Relaxed point defects in BaLu2S4 (Pnma)

Each is one defect in a periodic cell, named by the atoms that it adds and removes. Nearby atoms may have rearranged, and its site needn't be the most stable one. Unless it was free, the lattice is the bulk crystal's, which may come from another functional.

One S vacancy (Ba12Lu24S47, charge +2), loosely relaxed in r2SCAN:
83
Lattice="0 -11.8769 0 -12.1688 0 0 0 0 -14.3009" pbc="T T T"
S -4.599 -10.887 -13.995
S -4.589 -6.925 -13.998
S -4.587 -2.976 -13.996
S -0.994 -10.887 -13.23
S -0.987 -6.935 -13.16
S -0.986 -2.961 -13.157
Lu -7.037 -10.889 -12.897
Lu -7.021 -6.922 -12.871
Lu -7.021 -2.975 -12.874
Lu -11.379 -8.919 -12.776
Lu -11.377 -0.977 -12.774
Lu -11.371 -4.948 -12.73
S -9.645 -10.886 -12.069
S -9.644 -6.935 -12.066
S -9.642 -2.963 -12.066
Ba -3.175 -8.898 -12.008
Ba -3.159 -4.951 -11.952
Ba -3.175 -1.002 -12.009
S -6.392 -8.911 -11.209
S -6.363 -4.946 -11.196
S -6.39 -0.987 -11.208
S -0.231 -8.982 -10.207
S -0.265 -4.946 -10.228
S -0.233 -0.918 -10.205
Ba -9.198 -8.863 -9.583
Ba -9.198 -1.033 -9.586
S -3.68 -10.889 -9.468
Ba -9.226 -4.951 -9.493
S -3.556 -6.96 -9.36
S -3.557 -2.938 -9.359
Lu -1.251 -10.887 -8.701
Lu -5.358 -8.878 -8.715
Lu -5.283 -4.95 -8.703
Lu -5.359 -1.021 -8.714
Lu -0.933 -6.939 -8.601
Lu -0.935 -2.957 -8.597
S -7.2 -10.887 -8.224
S -7.089 -6.917 -8.241
S -7.09 -2.983 -8.241
S -10.666 -6.973 -7.444
S -10.663 -2.922 -7.449
S -1.334 -8.997 -6.827
S -1.459 -4.951 -6.841
S -1.334 -0.898 -6.827
S -5.084 -8.916 -6.096
S -5.093 -4.949 -6.072
S -5.084 -0.981 -6.094
Lu -11.182 -4.945 -5.749
Lu -6.848 -10.887 -5.597
Lu -6.871 -6.921 -5.6
Lu -6.871 -2.976 -5.6
Lu -11.229 -8.715 -5.495
Lu -11.229 -1.185 -5.496
S -8.628 -8.927 -4.955
S -8.628 -0.97 -4.954
S -8.596 -4.948 -4.91
Ba -2.936 -10.886 -4.799
Ba -2.95 -6.929 -4.826
Ba -2.949 -2.97 -4.827
S -11.816 -10.889 -4.111
S -11.906 -6.827 -3.992
S -11.907 -3.07 -3.987
S -5.798 -10.891 -3.118
S -5.803 -6.935 -3.12
S -5.802 -2.964 -3.121
Ba -9.001 -10.886 -2.325
S -2.502 -8.908 -2.268
Ba -9.013 -6.911 -2.3
S -2.524 -4.95 -2.253
Ba -9.011 -2.986 -2.3
S -2.503 -0.99 -2.269
Lu -0.781 -10.887 -1.563
Lu -5.124 -8.908 -1.461
Lu -0.83 -6.923 -1.483
Lu -5.126 -4.949 -1.461
Lu -0.833 -2.977 -1.48
Lu -5.123 -0.992 -1.458
S -11.188 -8.902 -1.106
S -11.204 -4.949 -1.054
S -11.189 -0.998 -1.105
S -7.558 -8.9 -0.337
S -7.557 -4.95 -0.324
S -7.56 -0.996 -0.338

One Ba vacancy (Ba11Lu24S48, charge -2), relaxed in r2SCAN:
83
Lattice="0 -11.8769 0 -12.1688 0 0 0 0 -14.3009" pbc="T T T"
S -4.631 -10.889 -13.958
S -4.622 -6.922 -13.964
S -4.624 -2.979 -13.965
S -0.993 -10.888 -13.274
S -0.987 -6.916 -13.209
S -0.986 -2.983 -13.208
Lu -7.059 -10.887 -12.854
Lu -7.05 -6.928 -12.86
Lu -7.052 -2.972 -12.858
Lu -11.4 -8.919 -12.765
Lu -11.399 -0.978 -12.767
Lu -11.385 -4.949 -12.732
S -9.668 -10.887 -12.052
S -9.66 -6.935 -12.053
S -9.662 -2.964 -12.053
Ba -3.142 -8.912 -11.995
Ba -3.153 -4.951 -11.966
Ba -3.142 -0.991 -11.994
S -6.388 -8.905 -11.194
S -6.38 -4.95 -11.195
S -6.388 -0.991 -11.196
S -0.298 -8.919 -10.27
S -0.298 -0.979 -10.27
S -0.289 -4.949 -10.243
S -3.585 -10.889 -9.451
Ba -9.242 -8.909 -9.477
Ba -9.237 -4.95 -9.486
Ba -9.242 -0.991 -9.479
S -3.579 -6.93 -9.419
S -3.577 -2.972 -9.417
Lu -5.294 -8.92 -8.685
Lu -5.289 -4.95 -8.679
Lu -5.293 -0.983 -8.685
Lu -0.967 -6.949 -8.568
Lu -0.962 -2.95 -8.567
Lu -1.003 -10.888 -8.539
S -7.076 -6.919 -8.259
S -7.076 -2.981 -8.258
S -7.077 -10.889 -8.231
S -10.69 -10.889 -7.497
S -10.681 -6.917 -7.483
S -10.677 -2.982 -7.482
S -1.461 -8.903 -6.853
S -1.461 -0.996 -6.852
S -1.496 -4.95 -6.805
S -5.087 -8.891 -6.092
S -5.06 -4.949 -6.052
S -5.087 -1.009 -6.092
Lu -11.225 -8.926 -5.717
Lu -11.225 -4.95 -5.708
Lu -11.226 -0.973 -5.714
Lu -6.738 -10.887 -5.572
Lu -6.841 -6.944 -5.624
Lu -6.842 -2.953 -5.624
S -8.58 -8.909 -4.946
S -8.591 -4.949 -4.919
S -8.581 -0.988 -4.946
Ba -2.916 -7.111 -4.788
Ba -2.916 -2.789 -4.79
S -11.792 -10.887 -4.045
S -11.865 -6.938 -4.044
S -11.866 -2.963 -4.043
S -5.862 -10.889 -3.053
S -5.796 -6.933 -3.1
S -5.796 -2.971 -3.1
Ba -9.021 -10.887 -2.364
Ba -9.015 -6.941 -2.361
Ba -9.015 -2.955 -2.361
S -2.497 -4.95 -2.259
S -2.519 -8.863 -2.117
S -2.518 -1.038 -2.119
Lu -0.846 -10.888 -1.677
Lu -5.126 -8.925 -1.459
Lu -0.782 -6.935 -1.543
Lu -5.103 -4.951 -1.456
Lu -0.782 -2.965 -1.543
Lu -5.124 -0.975 -1.461
S -11.173 -8.911 -1.092
S -11.157 -4.95 -1.069
S -11.173 -0.99 -1.092
S -7.571 -8.901 -0.316
S -7.559 -4.949 -0.339
S -7.569 -0.998 -0.314

One Lu vacancy (Ba12Lu23S48, charge -3), relaxed in r2SCAN:
83
Lattice="0 -11.8769 0 -12.1688 0 0 0 0 -14.3009" pbc="T T T"
S -4.587 -10.889 -13.902
S -4.589 -6.928 -13.949
S -4.59 -2.969 -13.949
S -0.991 -10.886 -13.241
S -0.991 -6.934 -13.218
S -0.991 -2.961 -13.217
Lu -7.044 -10.886 -12.855
Lu -7.032 -6.944 -12.865
Lu -7.032 -2.954 -12.866
Lu -11.382 -8.917 -12.766
Lu -11.38 -0.978 -12.765
Lu -11.39 -4.948 -12.74
S -9.662 -6.932 -12.061
S -9.662 -2.965 -12.061
S -9.662 -10.886 -12.042
Ba -3.162 -4.949 -11.954
Ba -3.162 -8.91 -11.93
Ba -3.161 -0.991 -11.931
S -6.369 -8.887 -11.216
S -6.39 -4.949 -11.201
S -6.368 -1.007 -11.219
S -0.288 -8.919 -10.266
S -0.304 -4.948 -10.264
S -0.288 -0.977 -10.264
Ba -9.236 -4.949 -9.487
S -3.557 -10.888 -9.379
Ba -9.198 -8.93 -9.447
S -3.585 -6.924 -9.425
S -3.585 -2.972 -9.425
Ba -9.196 -0.966 -9.448
Lu -5.303 -4.948 -8.671
Lu -0.952 -10.886 -8.557
Lu -5.35 -8.963 -8.622
Lu -0.987 -6.943 -8.597
Lu -0.987 -2.954 -8.596
Lu -5.351 -0.937 -8.624
S -7.073 -10.887 -8.314
S -7.099 -6.912 -8.245
S -7.1 -2.984 -8.244
S -10.688 -10.888 -7.468
S -10.715 -6.912 -7.504
S -10.714 -2.983 -7.506
S -1.471 -8.897 -6.826
S -1.474 -4.949 -6.844
S -1.469 -0.997 -6.827
S -5.014 -8.768 -6.093
S -5.125 -4.947 -6.051
S -5.015 -1.127 -6.094
Lu -11.175 -8.889 -5.688
Lu -11.177 -4.947 -5.705
Lu -11.175 -1.009 -5.686
Lu -6.866 -7.013 -5.589
Lu -6.868 -2.881 -5.588
Ba -3.154 -10.887 -4.893
S -8.704 -8.743 -4.865
S -8.589 -4.948 -4.912
S -8.705 -1.152 -4.864
Ba -2.955 -6.91 -4.825
Ba -2.954 -2.985 -4.826
S -11.903 -10.888 -4.076
S -11.937 -6.895 -4.052
S -11.938 -3 -4.05
S -5.783 -6.924 -3.062
S -5.78 -2.976 -3.064
S -5.703 -10.886 -3.025
Ba -8.842 -10.887 -2.635
Ba -9.025 -6.918 -2.36
Ba -9.023 -2.974 -2.36
S -2.495 -8.913 -2.24
S -2.506 -4.951 -2.191
S -2.495 -0.983 -2.239
Lu -0.741 -10.887 -1.601
Lu -0.777 -6.952 -1.561
Lu -0.781 -2.949 -1.561
Lu -5.113 -8.947 -1.437
Lu -5.12 -4.948 -1.427
Lu -5.113 -0.951 -1.442
S -11.14 -8.918 -1.098
S -11.186 -4.948 -1.071
S -11.144 -0.982 -1.098
S -7.568 -8.917 -0.337
S -7.559 -4.949 -0.315
S -7.565 -0.978 -0.334

One Lu vacancy (Ba12Lu23S48, charge -2, atomic moments summing to 0.6 μB), relaxed in r2SCAN:
83
Lattice="0 -11.8769 0 -12.1688 0 0 0 0 -14.3009" pbc="T T T"
S -4.597 -10.889 -13.905
S -4.606 -6.939 -13.939
S -4.606 -2.959 -13.94
S -0.985 -10.887 -13.24
S -0.986 -6.936 -13.219
S -0.986 -2.959 -13.218
Lu -7.064 -10.888 -12.883
Lu -11.38 -8.916 -12.774
Lu -7.041 -6.946 -12.85
Lu -7.043 -2.952 -12.849
Lu -11.377 -0.979 -12.772
Lu -11.391 -4.948 -12.744
S -9.662 -2.966 -12.05
S -9.664 -10.885 -12.022
S -9.663 -6.932 -12.049
Ba -3.151 -4.949 -11.98
Ba -3.149 -8.913 -11.948
Ba -3.149 -0.987 -11.947
S -6.39 -8.934 -11.172
S -6.387 -4.948 -11.195
S -6.39 -0.965 -11.173
S -0.292 -8.915 -10.266
S -0.3 -4.947 -10.261
S -0.294 -0.981 -10.265
Ba -9.25 -8.894 -9.453
Ba -9.238 -4.946 -9.483
Ba -9.25 -1 -9.455
S -3.551 -10.886 -9.382
S -3.566 -6.895 -9.439
S -3.568 -3 -9.439
Lu -5.311 -4.947 -8.674
Lu -0.943 -10.886 -8.561
Lu -5.254 -8.871 -8.638
Lu -0.974 -6.937 -8.589
Lu -0.976 -2.96 -8.59
Lu -5.254 -1.02 -8.635
S -6.988 -10.882 -8.377
S -7.093 -6.924 -8.25
S -7.094 -2.969 -8.247
S -10.665 -10.889 -7.473
S -10.711 -6.908 -7.497
S -10.713 -2.987 -7.499
S -1.482 -8.901 -6.827
S -1.482 -4.948 -6.835
S -1.479 -0.993 -6.826
S -5.063 -8.814 -6.102
S -5.123 -4.949 -6.055
S -5.054 -1.082 -6.101
Lu -11.179 -8.886 -5.686
Lu -11.187 -4.948 -5.699
Lu -11.178 -1.01 -5.684
Lu -6.885 -6.993 -5.587
Lu -6.884 -2.899 -5.585
Ba -3.123 -10.888 -4.865
S -8.704 -8.743 -4.875
S -8.594 -4.947 -4.912
S -8.703 -1.155 -4.873
Ba -2.961 -6.919 -4.818
Ba -2.96 -2.973 -4.818
S -11.905 -10.886 -4.079
S -11.943 -6.901 -4.055
S -11.945 -2.998 -4.054
S -5.784 -6.924 -3.067
S -5.784 -2.98 -3.067
S -5.704 -10.887 -3.034
Ba -8.845 -10.889 -2.636
Ba -9.027 -6.919 -2.356
Ba -9.025 -2.976 -2.355
S -2.499 -8.911 -2.238
S -2.515 -4.951 -2.192
S -2.5 -0.986 -2.236
Lu -0.742 -10.888 -1.601
Lu -0.779 -6.95 -1.561
Lu -0.782 -2.95 -1.56
Lu -5.114 -8.948 -1.442
Lu -5.122 -4.949 -1.422
Lu -5.114 -0.951 -1.444
S -11.143 -8.92 -1.104
S -11.186 -4.949 -1.073
S -11.144 -0.981 -1.102
S -7.568 -8.911 -0.328
S -7.558 -4.949 -0.291
S -7.566 -0.988 -0.328

One interstitial S atom (Ba12Lu24S49, charge -2), relaxed in r2SCAN:
85
Lattice="0 -11.8769 0 -12.1688 0 0 0 0 -14.3009" pbc="T T T"
S -4.554 -2.971 -14.113
S -4.634 -10.864 -14.033
S -4.635 -6.956 -14.036
S -0.988 -10.879 -13.259
S -0.987 -6.937 -13.259
S -0.99 -2.969 -13.258
Lu -7.117 -10.849 -12.955
Lu -7.114 -6.965 -12.952
Lu -11.41 -8.908 -12.786
Lu -11.377 -4.928 -12.756
Lu -11.374 -1.01 -12.758
Lu -6.79 -2.968 -12.607
S -9.717 -10.864 -12.111
S -9.717 -6.951 -12.114
Ba -3.147 -5.021 -12.104
S -9.627 -2.969 -12.075
Ba -3.146 -0.925 -12.109
Ba -3.177 -8.908 -11.984
S -6.387 -8.909 -11.261
S -6.642 -5.231 -11.175
S -6.646 -0.707 -11.176
S -4.742 -2.968 -10.704
S -0.3 -8.911 -10.281
S -0.344 -4.917 -10.265
S -0.343 -1.021 -10.267
Ba -9.204 -8.908 -9.532
Ba -9.273 -4.971 -9.5
Ba -9.274 -0.969 -9.498
S -3.567 -10.907 -9.438
S -3.565 -6.914 -9.435
Lu -5.271 -4.814 -8.805
Lu -5.27 -1.126 -8.807
Lu -5.32 -8.909 -8.742
Lu -0.969 -10.89 -8.61
Lu -0.968 -6.93 -8.609
Lu -0.95 -2.967 -8.494
S -7.076 -10.88 -8.258
S -7.076 -6.937 -8.257
S -7.184 -2.971 -8.227
S -3.468 -2.971 -8.078
S -10.665 -10.866 -7.501
S -10.664 -6.951 -7.502
S -10.668 -2.972 -7.439
S -1.481 -8.91 -6.835
S -1.363 -5.059 -6.757
S -1.364 -0.881 -6.754
S -5.087 -8.908 -6.099
S -5.153 -5.004 -6.067
S -5.152 -0.937 -6.069
Lu -6.879 -10.88 -5.653
Lu -11.196 -8.907 -5.738
Lu -6.88 -6.937 -5.651
Lu -11.152 -4.969 -5.69
Lu -11.152 -0.973 -5.69
Lu -6.857 -2.97 -5.629
Ba -2.953 -2.971 -4.959
S -8.609 -8.909 -4.896
S -8.575 -4.95 -4.884
S -8.574 -0.989 -4.882
Ba -2.956 -10.892 -4.844
Ba -2.955 -6.926 -4.844
S -11.853 -2.971 -4.056
S -11.852 -10.868 -4.049
S -11.852 -6.95 -4.049
S -5.802 -10.879 -3.14
S -5.804 -6.943 -3.136
S -5.804 -2.971 -3.147
Ba -9.012 -10.913 -2.359
Ba -9.016 -6.901 -2.36
S -2.505 -8.908 -2.279
S -2.507 -4.964 -2.28
Ba -8.986 -2.97 -2.288
S -2.509 -0.978 -2.278
Lu -0.774 -10.89 -1.584
Lu -0.774 -6.931 -1.583
Lu -0.795 -2.971 -1.603
Lu -5.13 -8.911 -1.502
Lu -5.155 -4.949 -1.495
Lu -5.156 -0.992 -1.494
S -11.168 -8.91 -1.115
S -11.18 -4.946 -1.096
S -11.178 -0.995 -1.096
S -7.597 -8.906 -0.441
S -7.537 -4.915 -0.322
S -7.538 -1.025 -0.323

One interstitial S atom (Ba12Lu24S49, charge -1, atomic moments summing to 0.6 μB), relaxed in r2SCAN:
85
Lattice="0 -11.8769 0 -12.1688 0 0 0 0 -14.3009" pbc="T T T"
S -4.629 -2.971 -14.055
S -4.653 -10.859 -14.038
S -4.653 -6.96 -14.037
S -0.988 -10.867 -13.257
S -0.99 -6.951 -13.261
S -1.01 -2.967 -13.257
Lu -7.098 -10.872 -12.912
Lu -7.098 -6.945 -12.912
Lu -11.393 -8.908 -12.78
Lu -11.411 -4.943 -12.765
Lu -7.024 -2.969 -12.846
Lu -11.402 -0.994 -12.766
Ba -3.161 -0.904 -12.151
S -9.697 -10.88 -12.09
S -9.7 -6.934 -12.09
Ba -3.16 -5.041 -12.147
S -9.678 -2.971 -12.096
Ba -3.167 -8.91 -11.993
S -6.385 -8.908 -11.246
S -6.527 -5.042 -11.242
S -6.528 -0.897 -11.241
S -4.283 -2.969 -10.368
S -0.296 -8.91 -10.28
S -0.342 -4.915 -10.266
S -0.34 -1.024 -10.27
Ba -9.216 -8.908 -9.514
Ba -9.246 -4.959 -9.516
Ba -9.247 -0.981 -9.515
S -3.572 -10.907 -9.441
S -3.572 -6.912 -9.44
Lu -5.306 -8.909 -8.734
Lu -5.272 -4.865 -8.747
Lu -5.27 -1.074 -8.748
Lu -0.964 -10.893 -8.613
Lu -0.965 -6.926 -8.613
Lu -0.914 -2.967 -8.513
S -7.068 -10.894 -8.277
S -7.068 -6.923 -8.276
S -7.142 -2.97 -8.239
S -3.485 -2.97 -8.039
S -10.669 -10.877 -7.505
S -10.669 -6.94 -7.508
S -10.664 -2.971 -7.454
S -1.481 -8.91 -6.846
S -1.381 -5.036 -6.765
S -1.382 -0.904 -6.762
S -5.094 -8.908 -6.101
S -5.144 -5.002 -6.044
S -5.143 -0.939 -6.046
Lu -6.884 -10.88 -5.654
Lu -11.201 -8.907 -5.742
Lu -6.886 -6.938 -5.652
Lu -11.165 -4.971 -5.695
Lu -11.165 -0.971 -5.694
Lu -6.861 -2.97 -5.628
S -8.609 -8.909 -4.92
S -8.582 -4.949 -4.903
Ba -2.941 -2.971 -4.878
S -8.581 -0.988 -4.903
Ba -2.951 -10.884 -4.841
Ba -2.95 -6.934 -4.841
S -11.865 -10.867 -4.053
S -11.863 -6.95 -4.054
S -11.867 -2.972 -4.059
S -5.817 -10.88 -3.141
S -5.818 -6.94 -3.14
S -5.808 -2.973 -3.139
Ba -9.028 -10.892 -2.373
Ba -9.031 -6.923 -2.373
S -2.521 -8.909 -2.271
S -2.52 -4.958 -2.262
Ba -9.026 -2.968 -2.346
S -2.524 -0.984 -2.261
Lu -0.784 -10.885 -1.584
Lu -0.783 -6.936 -1.586
Lu -0.792 -2.971 -1.59
Lu -5.154 -8.909 -1.503
Lu -5.157 -4.955 -1.498
Lu -5.16 -0.988 -1.499
S -11.178 -8.911 -1.112
S -11.19 -4.951 -1.101
S -11.187 -0.99 -1.1
S -7.604 -8.908 -0.392
S -7.579 -4.943 -0.367
S -7.581 -0.997 -0.366

One interstitial Ba atom (Ba13Lu24S48, charge +2), loosely relaxed in r2SCAN:
85
Lattice="0 -11.8769 0 -12.1688 0 0 0 0 -14.3009" pbc="T T T"
S -4.651 -10.866 -14.016
S -4.649 -6.953 -14.015
S -4.682 -2.971 -13.944
S -0.899 -10.809 -13.301
S -0.904 -7.003 -13.3
S -0.987 -2.973 -13.254
Lu -7.328 -2.969 -13.068
Lu -7.103 -10.829 -12.93
Lu -7.097 -6.983 -12.924
Lu -11.286 -8.905 -12.799
Lu -11.331 -4.969 -12.793
Lu -11.332 -0.971 -12.792
Ba -2.907 -5.2 -12.286
Ba -2.897 -0.745 -12.305
S -9.662 -10.893 -12.055
S -9.658 -6.92 -12.052
Ba -3.164 -8.91 -11.992
S -9.731 -2.97 -12.025
S -6.393 -8.91 -11.222
S -6.588 -5.05 -11.24
S -6.616 -0.883 -11.241
Ba -4.806 -2.952 -10.901
S -0.295 -8.912 -10.321
S -0.335 -4.926 -10.311
S -0.338 -1.015 -10.313
S -3.585 -10.941 -9.469
Ba -9.236 -8.909 -9.502
S -3.584 -6.887 -9.464
Ba -9.232 -4.954 -9.462
Ba -9.239 -0.985 -9.46
Lu -5.294 -8.912 -8.732
Lu -0.937 -10.882 -8.637
Lu -0.937 -6.939 -8.637
Lu -0.859 -2.97 -8.546
Lu -5.236 -5.111 -8.356
S -3.503 -2.973 -8.407
S -6.928 -2.97 -8.278
Lu -5.236 -0.83 -8.347
S -7.077 -10.867 -8.194
S -7.075 -6.954 -8.196
S -10.673 -10.876 -7.516
S -10.673 -6.941 -7.517
S -10.623 -2.972 -7.462
S -1.503 -8.91 -6.886
S -1.412 -5.021 -6.823
S -1.415 -0.921 -6.821
S -5.072 -8.909 -6.089
S -5.125 -5.007 -5.85
Lu -11.236 -8.909 -5.765
S -5.125 -0.933 -5.844
Lu -11.189 -4.973 -5.719
Lu -11.189 -0.968 -5.72
Lu -6.9 -10.824 -5.556
Lu -6.898 -6.992 -5.556
Lu -6.905 -2.971 -5.57
S -8.641 -8.907 -4.914
S -8.592 -4.961 -4.942
Ba -2.897 -2.973 -4.917
S -8.593 -0.978 -4.941
Ba -2.903 -10.862 -4.808
Ba -2.903 -6.956 -4.808
S -11.872 -10.874 -4.081
S -11.872 -6.944 -4.083
S -11.89 -2.97 -4.089
S -5.823 -10.866 -3.102
S -5.824 -6.952 -3.101
S -5.826 -2.973 -3.105
Ba -9.05 -10.885 -2.381
Ba -9.054 -6.927 -2.383
Ba -9.07 -2.97 -2.431
S -2.513 -8.911 -2.245
S -2.533 -4.956 -2.215
S -2.533 -0.984 -2.211
Lu -0.751 -10.879 -1.625
Lu -0.759 -6.94 -1.627
Lu -0.792 -2.972 -1.606
Lu -5.133 -8.908 -1.486
Lu -5.154 -4.965 -1.5
Lu -5.156 -0.977 -1.502
S -11.149 -8.907 -1.139
S -11.182 -4.941 -1.119
S -11.178 -1.003 -1.117
S -7.606 -8.904 -0.386
S -7.618 -4.972 -0.401
S -7.619 -0.969 -0.404

One interstitial Ba atom (Ba13Lu24S48, charge +1, atomic moments summing to 0.4 μB), loosely relaxed in r2SCAN:
85
Lattice="0 -11.8769 0 -12.1688 0 0 0 0 -14.3009" pbc="T T T"
S -4.642 -10.879 -14.006
S -4.639 -6.939 -14.005
S -4.681 -2.971 -13.961
S -0.904 -10.814 -13.303
S -0.913 -7.002 -13.301
S -0.954 -2.974 -13.268
Lu -7.327 -2.969 -13.054
Lu -7.098 -10.838 -12.923
Lu -7.092 -6.973 -12.917
Lu -11.303 -8.905 -12.808
Lu -11.344 -4.968 -12.801
Lu -11.341 -0.97 -12.803
Ba -2.875 -0.787 -12.252
Ba -2.883 -5.156 -12.234
S -9.665 -10.887 -12.063
S -9.661 -6.927 -12.06
Ba -3.151 -8.912 -12
S -9.732 -2.971 -12.023
S -6.391 -8.909 -11.223
S -6.614 -5.055 -11.226
S -6.641 -0.877 -11.225
Ba -4.799 -2.953 -10.943
S -0.296 -8.91 -10.313
S -0.314 -4.932 -10.292
S -0.318 -1.009 -10.297
S -3.588 -10.931 -9.461
Ba -9.234 -8.911 -9.516
S -3.583 -6.897 -9.457
Ba -9.237 -4.959 -9.471
Ba -9.244 -0.984 -9.468
Lu -5.294 -8.91 -8.737
Lu -0.945 -10.882 -8.634
Lu -0.944 -6.94 -8.629
Lu -0.874 -2.968 -8.55
Lu -5.247 -5.109 -8.391
S -3.514 -2.97 -8.422
Lu -5.251 -0.835 -8.382
S -6.944 -2.972 -8.275
S -7.083 -10.863 -8.193
S -7.082 -6.956 -8.192
S -10.679 -10.871 -7.511
S -10.675 -6.945 -7.516
S -10.629 -2.973 -7.471
S -1.5 -8.913 -6.875
S -1.418 -5.018 -6.817
S -1.42 -0.921 -6.814
S -5.071 -8.908 -6.089
S -5.122 -5.007 -5.873
S -5.123 -0.933 -5.869
Lu -11.234 -8.905 -5.76
Lu -11.19 -4.971 -5.727
Lu -11.191 -0.974 -5.726
Lu -6.893 -10.826 -5.558
Lu -6.893 -6.989 -5.556
Lu -6.9 -2.97 -5.576
S -8.636 -8.909 -4.913
S -8.592 -4.96 -4.942
Ba -2.903 -2.97 -4.918
S -8.592 -0.977 -4.939
Ba -2.91 -10.861 -4.805
Ba -2.908 -6.957 -4.807
S -11.871 -10.877 -4.084
S -11.872 -6.938 -4.08
S -11.886 -2.973 -4.089
S -5.818 -10.865 -3.098
S -5.818 -6.954 -3.099
S -5.821 -2.973 -3.11
Ba -9.043 -10.882 -2.374
Ba -9.044 -6.932 -2.378
Ba -9.059 -2.97 -2.424
S -2.513 -8.912 -2.25
S -2.532 -4.953 -2.233
S -2.532 -0.987 -2.225
Lu -0.754 -10.88 -1.622
Lu -0.765 -6.939 -1.62
Lu -0.787 -2.973 -1.603
Lu -5.128 -8.908 -1.46
Lu -5.153 -4.964 -1.484
Lu -5.155 -0.978 -1.485
S -11.151 -8.906 -1.147
S -11.177 -4.95 -1.13
S -11.174 -0.996 -1.129
S -7.6 -8.905 -0.378
S -7.622 -4.971 -0.402
S -7.623 -0.97 -0.404

One interstitial Lu atom (Ba12Lu25S48, charge +3), relaxed in r2SCAN:
85
Lattice="0 -11.8769 0 -12.1688 0 0 0 0 -14.3009" pbc="T T T"
S -4.635 -10.889 -13.977
S -4.636 -6.931 -13.978
S -4.82 -2.972 -13.554
S -0.947 -10.857 -13.254
S -0.949 -6.96 -13.256
Lu -7.482 -2.968 -13.249
S -0.989 -2.969 -13.218
Lu -7.107 -10.786 -12.955
Lu -7.107 -7.027 -12.954
Lu -11.339 -8.908 -12.781
Lu -11.37 -4.975 -12.781
Lu -11.364 -0.964 -12.781
S -9.65 -10.892 -12.067
S -9.651 -6.923 -12.066
Ba -3.138 -8.91 -12.011
Ba -2.967 -5.092 -12.035
S -9.724 -2.971 -11.975
Ba -2.967 -0.853 -12.037
S -6.39 -8.907 -11.231
S -6.505 -5.169 -11.177
S -6.51 -0.77 -11.179
Lu -5.547 -2.969 -10.843
S -0.263 -8.91 -10.284
S -0.255 -4.965 -10.271
S -0.256 -0.974 -10.274
Ba -9.229 -8.909 -9.501
S -3.532 -10.84 -9.422
S -3.532 -6.978 -9.421
Ba -9.235 -4.981 -9.449
S -3.499 -2.971 -9.446
Ba -9.237 -0.96 -9.449
Lu -5.29 -8.908 -8.71
Lu -0.91 -10.868 -8.602
Lu -0.911 -6.952 -8.602
Lu -0.825 -2.968 -8.601
Lu -5.171 -5.191 -8.468
Lu -5.166 -0.752 -8.465
S -6.831 -2.97 -8.409
S -7.046 -10.876 -8.192
S -7.049 -6.944 -8.191
S -10.665 -10.881 -7.481
S -10.665 -6.936 -7.484
S -10.615 -2.972 -7.488
S -1.49 -4.933 -6.878
S -1.492 -1.005 -6.875
S -1.478 -8.91 -6.84
S -5.057 -8.908 -6.07
S -5.058 -4.955 -5.95
S -5.057 -0.986 -5.948
Lu -11.221 -8.907 -5.733
Lu -11.22 -4.959 -5.735
Lu -11.22 -0.984 -5.736
Lu -6.856 -10.852 -5.553
Lu -6.856 -6.965 -5.552
Lu -6.828 -2.97 -5.59
S -8.576 -4.937 -4.996
S -8.575 -1.002 -4.996
S -8.596 -8.908 -4.936
Ba -2.89 -10.882 -4.8
Ba -2.888 -6.936 -4.801
Ba -2.874 -2.971 -4.77
S -11.885 -10.899 -4.075
S -11.884 -6.918 -4.074
S -11.888 -2.971 -4.075
S -5.78 -10.9 -3.091
S -5.779 -6.92 -3.09
S -5.794 -2.972 -3.061
Ba -9.086 -2.968 -2.503
Ba -9.067 -10.877 -2.419
Ba -9.069 -6.937 -2.42
S -2.507 -8.909 -2.241
S -2.531 -4.93 -2.168
S -2.531 -1.012 -2.169
Lu -0.769 -10.887 -1.577
Lu -0.77 -6.932 -1.577
Lu -5.096 -8.91 -1.465
Lu -5.122 -4.988 -1.45
Lu -0.759 -2.972 -1.541
Lu -5.12 -0.953 -1.45
S -11.166 -8.909 -1.12
S -11.164 -4.945 -1.107
S -11.163 -0.997 -1.106
S -7.595 -8.907 -0.419
S -7.626 -5 -0.44
S -7.624 -0.938 -0.441
